Relaxed structures from a DFT study of Ir(cod)Cp adsorbed on Ir(111)

They can include metastable forms and reference structures, such as a clean host or a free molecule. Learned potentials proposed many of the starting structures, and made any amorphous part.

A slab (C13H17Ir151), relaxed in rev-vdW-DF2 with the first 100 atoms held:
181
Lattice="13.643 0 0 -6.8215 11.8152 0 0 0 32.5" pbc="T T F"
Ir 1.364 0.788 6
Ir 4.093 0.788 6
Ir 6.821 0.788 6
Ir 9.55 0.788 6
Ir 12.279 0.788 6
Ir 0 3.151 6
Ir 2.729 3.151 6
Ir 5.457 3.151 6
Ir 8.186 3.151 6
Ir 10.914 3.151 6
Ir -1.364 5.514 6
Ir 1.364 5.514 6
Ir 4.093 5.514 6
Ir 6.822 5.514 6
Ir 9.55 5.514 6
Ir -2.729 7.877 6
Ir 0 7.877 6
Ir 2.729 7.877 6
Ir 5.457 7.877 6
Ir 8.186 7.877 6
Ir -4.093 10.24 6
Ir -1.364 10.24 6
Ir 1.364 10.24 6
Ir 4.093 10.24 6
Ir 6.822 10.24 6
Ir 0 0 8.228
Ir 2.729 0 8.228
Ir 5.457 0 8.228
Ir 8.186 0 8.228
Ir 10.914 0 8.228
Ir -1.364 2.363 8.228
Ir 1.364 2.363 8.228
Ir 4.093 2.363 8.228
Ir 6.822 2.363 8.228
Ir 9.55 2.363 8.228
Ir -2.729 4.726 8.228
Ir 0 4.726 8.228
Ir 2.729 4.726 8.228
Ir 5.457 4.726 8.228
Ir 8.186 4.726 8.228
Ir -4.093 7.089 8.228
Ir -1.364 7.089 8.228
Ir 1.364 7.089 8.228
Ir 4.093 7.089 8.228
Ir 6.821 7.089 8.228
Ir -5.457 9.452 8.228
Ir -2.729 9.452 8.228
Ir 0 9.452 8.228
Ir 2.729 9.452 8.228
Ir 5.457 9.452 8.228
Ir 0 1.575 10.456
Ir 2.729 1.575 10.456
Ir 5.457 1.575 10.456
Ir 8.186 1.575 10.456
Ir 10.914 1.575 10.456
Ir -1.364 3.938 10.456
Ir 1.364 3.938 10.456
Ir 4.093 3.938 10.456
Ir 6.822 3.938 10.456
Ir 9.55 3.938 10.456
Ir -2.729 6.301 10.456
Ir 0 6.301 10.456
Ir 2.729 6.301 10.456
Ir 5.457 6.301 10.456
Ir 8.186 6.301 10.456
Ir -4.093 8.665 10.456
Ir -1.364 8.665 10.456
Ir 1.364 8.665 10.456
Ir 4.093 8.665 10.456
Ir 6.821 8.665 10.456
Ir -5.457 11.027 10.456
Ir -2.729 11.027 10.456
Ir 0 11.027 10.456
Ir 2.729 11.027 10.456
Ir 5.457 11.027 10.456
Ir 1.364 0.788 12.684
Ir 4.093 0.788 12.684
Ir 6.821 0.788 12.684
Ir 9.55 0.788 12.684
Ir 12.279 0.788 12.684
Ir 0 3.151 12.684
Ir 2.729 3.151 12.684
Ir 5.457 3.151 12.684
Ir 8.186 3.151 12.684
Ir 10.914 3.151 12.684
Ir -1.364 5.514 12.684
Ir 1.364 5.514 12.684
Ir 4.093 5.514 12.684
Ir 6.822 5.514 12.684
Ir 9.55 5.514 12.684
Ir -2.729 7.877 12.684
Ir 0 7.877 12.684
Ir 2.729 7.877 12.684
Ir 5.457 7.877 12.684
Ir 8.186 7.877 12.684
Ir -4.093 10.24 12.684
Ir -1.364 10.24 12.684
Ir 1.364 10.24 12.684
Ir 4.093 10.24 12.684
Ir 6.822 10.24 12.684
Ir 0.002 -0.001 14.905
Ir 10.916 -0.001 14.903
Ir -1.363 2.362 14.903
Ir 1.366 2.362 14.903
Ir 4.096 2.361 14.902
Ir 6.824 2.361 14.903
Ir 9.553 2.362 14.903
Ir -2.725 4.726 14.903
Ir 0 4.728 14.907
Ir 2.731 4.725 14.903
Ir 5.46 4.724 14.905
Ir 8.188 4.725 14.904
Ir -4.086 7.09 14.9
Ir -1.361 7.101 14.924
Ir 1.362 7.09 14.902
Ir 4.095 7.088 14.903
Ir 6.825 7.087 14.902
Ir -2.719 9.447 14.921
Ir -0.007 9.446 14.921
Ir -5.454 9.453 14.901
Ir 2.728 9.452 14.906
Ir 5.46 9.451 14.903
Ir -4.093 11.812 14.9
Ir -1.362 11.809 14.899
Ir 1.368 11.813 14.9
Ir -0.001 1.577 17.089
Ir 2.729 1.58 17.09
Ir 5.457 1.576 17.092
Ir 8.188 1.578 17.09
Ir 10.916 1.574 17.089
Ir -1.363 3.934 17.091
Ir 1.366 3.936 17.09
Ir 4.095 3.938 17.089
Ir 6.822 3.938 17.088
Ir 9.549 3.934 17.09
Ir -2.741 6.282 17.081
Ir 0.013 6.287 17.088
Ir 2.732 6.299 17.089
Ir 5.458 6.3 17.088
Ir 8.185 6.3 17.091
Ir -4.119 8.656 17.078
Ir 1.385 8.658 17.084
Ir 4.096 8.665 17.09
Ir 6.819 8.663 17.09
Ir -5.459 11.027 17.091
Ir 2.731 11.028 17.09
Ir 5.456 11.028 17.089
Ir -2.733 11.051 17.082
Ir 0.011 11.051 17.077
Ir -1.358 8.655 17.207
H -2.268 9.593 19.144
C -1.38 8.708 19.315
H -5.16 11.049 19.484
H 0.285 10.166 19.847
H -2.836 7.069 19.925
H 2.72 1.21 19.958
H 4.904 0.434 20.177
C -2.009 7.716 20.216
C -0.367 9.357 20.177
H -4.903 8.963 20.589
C -5.006 11.163 20.581
C 2.782 0.516 20.817
C 4.228 0.051 20.953
H -6.012 11.37 20.992
Ir -2.346 9.743 21.083
C -4.479 9.841 21.094
C -0.311 8.694 21.435
C -1.319 7.687 21.457
H 2.495 1.104 21.704
H 0.372 8.932 22.247
C -1.989 11.526 22.207
H -1.544 7.026 22.291
H -0.908 11.7 22.282
C -4.004 9.663 22.437
H -4.08 8.651 22.849
H -4.872 11.477 23.216
C -4.052 10.788 23.467
C -2.712 11.537 23.538
H 3.97 0.762 23.889
H -2.059 11.047 24.277
H -4.296 10.368 24.454

A slab (C13H17Ir151), relaxed in rev-vdW-DF2 with the first 100 atoms held:
181
Lattice="13.643 0 0 -6.8215 11.8152 0 0 0 32.5" pbc="T T F"
Ir 1.364 0.788 6
Ir 4.093 0.788 6
Ir 6.821 0.788 6
Ir 9.55 0.788 6
Ir 12.279 0.788 6
Ir 0 3.151 6
Ir 2.729 3.151 6
Ir 5.457 3.151 6
Ir 8.186 3.151 6
Ir 10.914 3.151 6
Ir -1.364 5.514 6
Ir 1.364 5.514 6
Ir 4.093 5.514 6
Ir 6.822 5.514 6
Ir 9.55 5.514 6
Ir -2.729 7.877 6
Ir 0 7.877 6
Ir 2.729 7.877 6
Ir 5.457 7.877 6
Ir 8.186 7.877 6
Ir -4.093 10.24 6
Ir -1.364 10.24 6
Ir 1.364 10.24 6
Ir 4.093 10.24 6
Ir 6.822 10.24 6
Ir 0 0 8.228
Ir 2.729 0 8.228
Ir 5.457 0 8.228
Ir 8.186 0 8.228
Ir 10.914 0 8.228
Ir -1.364 2.363 8.228
Ir 1.364 2.363 8.228
Ir 4.093 2.363 8.228
Ir 6.822 2.363 8.228
Ir 9.55 2.363 8.228
Ir -2.729 4.726 8.228
Ir 0 4.726 8.228
Ir 2.729 4.726 8.228
Ir 5.457 4.726 8.228
Ir 8.186 4.726 8.228
Ir -4.093 7.089 8.228
Ir -1.364 7.089 8.228
Ir 1.364 7.089 8.228
Ir 4.093 7.089 8.228
Ir 6.821 7.089 8.228
Ir -5.457 9.452 8.228
Ir -2.729 9.452 8.228
Ir 0 9.452 8.228
Ir 2.729 9.452 8.228
Ir 5.457 9.452 8.228
Ir 0 1.575 10.456
Ir 2.729 1.575 10.456
Ir 5.457 1.575 10.456
Ir 8.186 1.575 10.456
Ir 10.914 1.575 10.456
Ir -1.364 3.938 10.456
Ir 1.364 3.938 10.456
Ir 4.093 3.938 10.456
Ir 6.822 3.938 10.456
Ir 9.55 3.938 10.456
Ir -2.729 6.301 10.456
Ir 0 6.301 10.456
Ir 2.729 6.301 10.456
Ir 5.457 6.301 10.456
Ir 8.186 6.301 10.456
Ir -4.093 8.665 10.456
Ir -1.364 8.665 10.456
Ir 1.364 8.665 10.456
Ir 4.093 8.665 10.456
Ir 6.821 8.665 10.456
Ir -5.457 11.027 10.456
Ir -2.729 11.027 10.456
Ir 0 11.027 10.456
Ir 2.729 11.027 10.456
Ir 5.457 11.027 10.456
Ir 1.364 0.788 12.684
Ir 4.093 0.788 12.684
Ir 6.821 0.788 12.684
Ir 9.55 0.788 12.684
Ir 12.279 0.788 12.684
Ir 0 3.151 12.684
Ir 2.729 3.151 12.684
Ir 5.457 3.151 12.684
Ir 8.186 3.151 12.684
Ir 10.914 3.151 12.684
Ir -1.364 5.514 12.684
Ir 1.364 5.514 12.684
Ir 4.093 5.514 12.684
Ir 6.822 5.514 12.684
Ir 9.55 5.514 12.684
Ir -2.729 7.877 12.684
Ir 0 7.877 12.684
Ir 2.729 7.877 12.684
Ir 5.457 7.877 12.684
Ir 8.186 7.877 12.684
Ir -4.093 10.24 12.684
Ir -1.364 10.24 12.684
Ir 1.364 10.24 12.684
Ir 4.093 10.24 12.684
Ir 6.822 10.24 12.684
Ir 2.732 -0.001 14.904
Ir 5.464 0.001 14.9
Ir 8.188 0.008 14.917
Ir 10.914 0.001 14.902
Ir 1.365 2.363 14.901
Ir 4.095 2.364 14.899
Ir 6.832 2.356 14.919
Ir 9.54 2.353 14.927
Ir 12.277 2.362 14.906
Ir 0.002 4.724 14.905
Ir 2.73 4.724 14.904
Ir 5.458 4.723 14.902
Ir 8.189 4.72 14.902
Ir 10.915 4.721 14.904
Ir -4.091 7.086 14.903
Ir -1.362 7.086 14.902
Ir 1.367 7.087 14.904
Ir 4.095 7.087 14.903
Ir 6.824 7.087 14.903
Ir 0.003 9.449 14.9
Ir -5.454 9.451 14.905
Ir -2.726 9.451 14.903
Ir 2.729 9.452 14.905
Ir 5.46 9.451 14.903
Ir -6.82 11.814 14.902
Ir 0.004 1.575 17.089
Ir 2.726 1.578 17.09
Ir 5.437 1.573 17.081
Ir 10.934 1.571 17.088
Ir -1.36 3.939 17.091
Ir 1.365 3.939 17.089
Ir 4.092 3.939 17.092
Ir 6.812 3.96 17.078
Ir 9.562 3.957 17.085
Ir -2.726 6.305 17.09
Ir 0.001 6.301 17.088
Ir 2.729 6.3 17.089
Ir 5.457 6.302 17.089
Ir 8.188 6.303 17.09
Ir -4.093 8.662 17.087
Ir -1.363 8.66 17.09
Ir 1.366 8.661 17.091
Ir 4.095 8.661 17.089
Ir 6.823 8.664 17.088
Ir -5.459 11.025 17.088
Ir -2.73 11.026 17.092
Ir -0.01 11.004 17.078
Ir 2.743 11.011 17.08
Ir 5.462 11.026 17.088
Ir 8.198 1.579 17.211
H 6.926 1.238 19.144
C 8.135 1.555 19.321
H -2.609 11.279 19.475
H 7.722 3.72 19.887
H 1.99 11.275 19.895
H 3.038 1.368 19.975
C 8.675 0.497 20.203
C 8.09 2.743 20.201
H 4.81 2.86 20.206
H -0.678 10.436 20.569
C -2.629 11.456 20.575
C 3.671 1.062 20.828
C 4.802 2.074 20.973
H -3.314 10.686 20.975
Ir 6.76 1.217 21.089
C -1.221 11.239 21.083
C 9.055 1.057 21.451
C 8.696 2.437 21.452
H 3.021 1.1 21.717
C 5.403 2.411 22.23
H 9.514 0.515 22.275
H 8.839 3.132 22.275
H 5.797 3.431 22.317
C -0.825 11.545 22.429
H 0.012 10.964 22.832
H -2.827 11.699 23.215
C 5.003 0.243 23.467
C 5.03 1.777 23.555
H 4.062 2.176 23.912
H 5.784 2.086 24.296
H -1.576 11.625 24.449

A slab (C13H17Ir151), relaxed in rev-vdW-DF2 with the first 100 atoms held:
181
Lattice="13.643 0 0 -6.8215 11.8152 0 0 0 32.5" pbc="T T F"
Ir 1.364 0.788 6
Ir 4.093 0.788 6
Ir 6.821 0.788 6
Ir 9.55 0.788 6
Ir 12.279 0.788 6
Ir 0 3.151 6
Ir 2.729 3.151 6
Ir 5.457 3.151 6
Ir 8.186 3.151 6
Ir 10.914 3.151 6
Ir -1.364 5.514 6
Ir 1.364 5.514 6
Ir 4.093 5.514 6
Ir 6.822 5.514 6
Ir 9.55 5.514 6
Ir -2.729 7.877 6
Ir 0 7.877 6
Ir 2.729 7.877 6
Ir 5.457 7.877 6
Ir 8.186 7.877 6
Ir -4.093 10.24 6
Ir -1.364 10.24 6
Ir 1.364 10.24 6
Ir 4.093 10.24 6
Ir 6.822 10.24 6
Ir 0 0 8.228
Ir 2.729 0 8.228
Ir 5.457 0 8.228
Ir 8.186 0 8.228
Ir 10.914 0 8.228
Ir -1.364 2.363 8.228
Ir 1.364 2.363 8.228
Ir 4.093 2.363 8.228
Ir 6.822 2.363 8.228
Ir 9.55 2.363 8.228
Ir -2.729 4.726 8.228
Ir 0 4.726 8.228
Ir 2.729 4.726 8.228
Ir 5.457 4.726 8.228
Ir 8.186 4.726 8.228
Ir -4.093 7.089 8.228
Ir -1.364 7.089 8.228
Ir 1.364 7.089 8.228
Ir 4.093 7.089 8.228
Ir 6.821 7.089 8.228
Ir -5.457 9.452 8.228
Ir -2.729 9.452 8.228
Ir 0 9.452 8.228
Ir 2.729 9.452 8.228
Ir 5.457 9.452 8.228
Ir 0 1.575 10.456
Ir 2.729 1.575 10.456
Ir 5.457 1.575 10.456
Ir 8.186 1.575 10.456
Ir 10.914 1.575 10.456
Ir -1.364 3.938 10.456
Ir 1.364 3.938 10.456
Ir 4.093 3.938 10.456
Ir 6.822 3.938 10.456
Ir 9.55 3.938 10.456
Ir -2.729 6.301 10.456
Ir 0 6.301 10.456
Ir 2.729 6.301 10.456
Ir 5.457 6.301 10.456
Ir 8.186 6.301 10.456
Ir -4.093 8.665 10.456
Ir -1.364 8.665 10.456
Ir 1.364 8.665 10.456
Ir 4.093 8.665 10.456
Ir 6.821 8.665 10.456
Ir -5.457 11.027 10.456
Ir -2.729 11.027 10.456
Ir 0 11.027 10.456
Ir 2.729 11.027 10.456
Ir 5.457 11.027 10.456
Ir 1.364 0.788 12.684
Ir 4.093 0.788 12.684
Ir 6.821 0.788 12.684
Ir 9.55 0.788 12.684
Ir 12.279 0.788 12.684
Ir 0 3.151 12.684
Ir 2.729 3.151 12.684
Ir 5.457 3.151 12.684
Ir 8.186 3.151 12.684
Ir 10.914 3.151 12.684
Ir -1.364 5.514 12.684
Ir 1.364 5.514 12.684
Ir 4.093 5.514 12.684
Ir 6.822 5.514 12.684
Ir 9.55 5.514 12.684
Ir -2.729 7.877 12.684
Ir 0 7.877 12.684
Ir 2.729 7.877 12.684
Ir 5.457 7.877 12.684
Ir 8.186 7.877 12.684
Ir -4.093 10.24 12.684
Ir -1.364 10.24 12.684
Ir 1.364 10.24 12.684
Ir 4.093 10.24 12.684
Ir 6.822 10.24 12.684
Ir -1.362 2.361 14.903
Ir 1.367 2.36 14.9
Ir 4.096 2.364 14.908
Ir 6.824 2.361 14.905
Ir 9.553 2.361 14.906
Ir -2.727 4.725 14.903
Ir 0.002 4.725 14.901
Ir 2.731 4.727 14.908
Ir 5.458 4.724 14.905
Ir 8.189 4.725 14.902
Ir -4.089 7.088 14.903
Ir -1.362 7.088 14.902
Ir 1.371 7.085 14.918
Ir 4.092 7.086 14.91
Ir 6.826 7.089 14.899
Ir 0.001 9.45 14.902
Ir 2.731 9.45 14.905
Ir -5.453 9.451 14.903
Ir -2.726 9.451 14.905
Ir 5.461 9.451 14.902
Ir -6.819 11.813 14.902
Ir -4.091 11.812 14.902
Ir -1.362 11.813 14.903
Ir 1.367 11.814 14.904
Ir 4.095 11.813 14.905
Ir -0.001 1.571 17.088
Ir 2.729 1.569 17.089
Ir 5.461 1.57 17.09
Ir 8.187 1.574 17.09
Ir 10.916 1.574 17.089
Ir -1.366 3.937 17.088
Ir 1.353 3.927 17.078
Ir 4.096 3.929 17.098
Ir 6.828 3.936 17.088
Ir 9.551 3.938 17.089
Ir -2.727 6.3 17.09
Ir -0.01 6.3 17.089
Ir 2.728 6.3 17.125
Ir 5.477 6.306 17.078
Ir 8.188 6.301 17.088
Ir -4.092 8.664 17.088
Ir -1.364 8.664 17.09
Ir 1.358 8.673 17.089
Ir 4.097 8.674 17.086
Ir 6.824 8.663 17.089
Ir -5.456 11.026 17.089
Ir -2.728 11.027 17.089
Ir 0.001 11.027 17.089
Ir 2.729 11.028 17.09
Ir 5.46 11.028 17.09
H 2.41 6.176 19.139
H 3.675 4.042 19.32
H 3.529 8.213 19.642
H 1.247 2.594 19.906
C 3.234 6.096 19.93
H -0.332 4.774 19.953
H 6.064 5.083 20.012
C 3.908 4.834 20.076
H 4.936 7.38 20.282
C 3.838 7.425 20.355
C 5.284 4.696 20.697
C 1.032 3.196 20.789
H 5.485 3.619 20.814
C 0.178 4.348 20.816
Ir 2.325 4.94 21.468
H 2.439 8.387 21.693
C 3.367 7.798 21.769
H 5.744 6.412 21.973
C 1.518 2.956 22.115
C 0.148 4.849 22.145
C 5.338 5.392 22.068
H 4.109 8.447 22.273
H 2.145 2.128 22.431
H -0.405 5.719 22.488
C 3.068 6.571 22.607
H 6.033 4.851 22.727
C 3.961 5.446 22.73
C 0.999 4.008 22.95
H 2.417 6.771 23.467
H 3.888 4.88 23.666
H 1.166 4.112 24.02

A slab (C13H17Ir151), relaxed in rev-vdW-DF2 with the first 100 atoms held:
181
Lattice="13.643 0 0 -6.8215 11.8152 0 0 0 32.5" pbc="T T F"
Ir 1.364 0.788 6
Ir 4.093 0.788 6
Ir 6.821 0.788 6
Ir 9.55 0.788 6
Ir 12.279 0.788 6
Ir 0 3.151 6
Ir 2.729 3.151 6
Ir 5.457 3.151 6
Ir 8.186 3.151 6
Ir 10.914 3.151 6
Ir -1.364 5.514 6
Ir 1.364 5.514 6
Ir 4.093 5.514 6
Ir 6.822 5.514 6
Ir 9.55 5.514 6
Ir -2.729 7.877 6
Ir 0 7.877 6
Ir 2.729 7.877 6
Ir 5.457 7.877 6
Ir 8.186 7.877 6
Ir -4.093 10.24 6
Ir -1.364 10.24 6
Ir 1.364 10.24 6
Ir 4.093 10.24 6
Ir 6.822 10.24 6
Ir 0 0 8.228
Ir 2.729 0 8.228
Ir 5.457 0 8.228
Ir 8.186 0 8.228
Ir 10.914 0 8.228
Ir -1.364 2.363 8.228
Ir 1.364 2.363 8.228
Ir 4.093 2.363 8.228
Ir 6.822 2.363 8.228
Ir 9.55 2.363 8.228
Ir -2.729 4.726 8.228
Ir 0 4.726 8.228
Ir 2.729 4.726 8.228
Ir 5.457 4.726 8.228
Ir 8.186 4.726 8.228
Ir -4.093 7.089 8.228
Ir -1.364 7.089 8.228
Ir 1.364 7.089 8.228
Ir 4.093 7.089 8.228
Ir 6.821 7.089 8.228
Ir -5.457 9.452 8.228
Ir -2.729 9.452 8.228
Ir 0 9.452 8.228
Ir 2.729 9.452 8.228
Ir 5.457 9.452 8.228
Ir 0 1.575 10.456
Ir 2.729 1.575 10.456
Ir 5.457 1.575 10.456
Ir 8.186 1.575 10.456
Ir 10.914 1.575 10.456
Ir -1.364 3.938 10.456
Ir 1.364 3.938 10.456
Ir 4.093 3.938 10.456
Ir 6.822 3.938 10.456
Ir 9.55 3.938 10.456
Ir -2.729 6.301 10.456
Ir 0 6.301 10.456
Ir 2.729 6.301 10.456
Ir 5.457 6.301 10.456
Ir 8.186 6.301 10.456
Ir -4.093 8.665 10.456
Ir -1.364 8.665 10.456
Ir 1.364 8.665 10.456
Ir 4.093 8.665 10.456
Ir 6.821 8.665 10.456
Ir -5.457 11.027 10.456
Ir -2.729 11.027 10.456
Ir 0 11.027 10.456
Ir 2.729 11.027 10.456
Ir 5.457 11.027 10.456
Ir 1.364 0.788 12.684
Ir 4.093 0.788 12.684
Ir 6.821 0.788 12.684
Ir 9.55 0.788 12.684
Ir 12.279 0.788 12.684
Ir 0 3.151 12.684
Ir 2.729 3.151 12.684
Ir 5.457 3.151 12.684
Ir 8.186 3.151 12.684
Ir 10.914 3.151 12.684
Ir -1.364 5.514 12.684
Ir 1.364 5.514 12.684
Ir 4.093 5.514 12.684
Ir 6.822 5.514 12.684
Ir 9.55 5.514 12.684
Ir -2.729 7.877 12.684
Ir 0 7.877 12.684
Ir 2.729 7.877 12.684
Ir 5.457 7.877 12.684
Ir 8.186 7.877 12.684
Ir -4.093 10.24 12.684
Ir -1.364 10.24 12.684
Ir 1.364 10.24 12.684
Ir 4.093 10.24 12.684
Ir 6.822 10.24 12.684
Ir 0.002 -0.001 14.904
Ir -1.36 2.362 14.902
Ir 1.365 2.364 14.906
Ir 4.095 2.362 14.903
Ir 6.824 2.362 14.905
Ir 9.553 2.362 14.902
Ir -2.722 4.728 14.9
Ir 0.002 4.734 14.921
Ir 2.728 4.727 14.902
Ir 5.46 4.725 14.903
Ir 8.19 4.725 14.903
Ir -4.089 7.091 14.9
Ir -1.354 7.082 14.922
Ir 1.356 7.08 14.923
Ir 4.092 7.089 14.906
Ir 6.824 7.088 14.903
Ir -2.728 9.449 14.9
Ir 0.002 9.445 14.901
Ir 2.731 9.449 14.902
Ir -5.456 9.451 14.903
Ir 5.459 9.451 14.904
Ir -4.091 11.814 14.903
Ir -1.362 11.813 14.903
Ir 1.366 11.813 14.904
Ir 4.096 11.814 14.903
Ir 0.002 1.573 17.091
Ir 2.731 1.572 17.09
Ir 5.459 1.575 17.088
Ir 8.187 1.576 17.088
Ir 10.914 1.573 17.09
Ir -1.378 3.92 17.081
Ir 1.38 3.922 17.085
Ir 4.097 3.936 17.089
Ir 6.823 3.937 17.088
Ir 9.55 3.938 17.091
Ir -2.75 6.296 17.083
Ir 2.751 6.297 17.087
Ir 5.461 6.302 17.09
Ir 8.184 6.301 17.089
Ir -4.094 8.668 17.088
Ir -1.373 8.691 17.08
Ir 1.377 8.686 17.078
Ir 4.097 8.666 17.091
Ir 6.822 8.665 17.089
Ir -5.457 11.027 17.089
Ir -2.729 11.029 17.091
Ir 0.001 11.029 17.091
Ir 2.732 11.031 17.09
Ir 5.459 11.027 17.089
Ir 0.013 6.299 17.203
H -1.191 6.593 19.173
C 0.008 6.312 19.319
H 9.216 6.33 19.703
H 0.709 8.418 19.832
H -0.37 4.155 19.936
H -4.489 8.591 20.101
C 0.023 5.133 20.213
C 0.583 7.386 20.162
H -2.211 9.045 20.219
H 10.572 4.71 20.791
C 9.348 6.543 20.78
C -4.05 8.051 20.958
C -2.566 8.393 21.029
Ir -1.265 6.703 21.15
C -3.14 5.695 21.27
H 8.406 6.226 21.265
C 0.687 5.456 21.425
C 1.035 6.838 21.394
H -4.56 8.438 21.855
H 0.874 4.769 22.247
H 1.54 7.387 22.185
C -1.821 8.448 22.253
H -0.979 9.151 22.273
C -2.585 5.823 22.588
H -2.112 4.928 23.008
H 9.417 6.96 23.402
C -3.16 6.794 23.616
C -2.391 8.124 23.618
H -3.03 8.956 23.974
H -1.549 8.058 24.325
H -3.116 6.336 24.615
